Relaxed structures from a DFT study of the gas-phase addition MoOF4 + SiH4 → MoH(SiH3O)F4

They can include metastable forms and fragments. Learned potentials proposed many of the starting structures.

A free molecule (4 F, 4 H, 1 Mo, 1 O and 1 Si atoms, singlet), relaxed in ωB97X-D3(BJ):
11
pbc="F F F"
Mo -1 0.762 0.349
F -2.168 -0.484 0.985
F -0.56 -0.308 -1.236
F -1.454 1.781 1.807
F -0.53 2.323 -0.465
H -2.14 0.813 -0.84
O 0.6 0.025 0.734
Si 1.58 -1.025 -0.202
H 0.901 -2.315 -0.426
H 2.724 -1.223 0.721
H 2.047 -0.349 -1.426
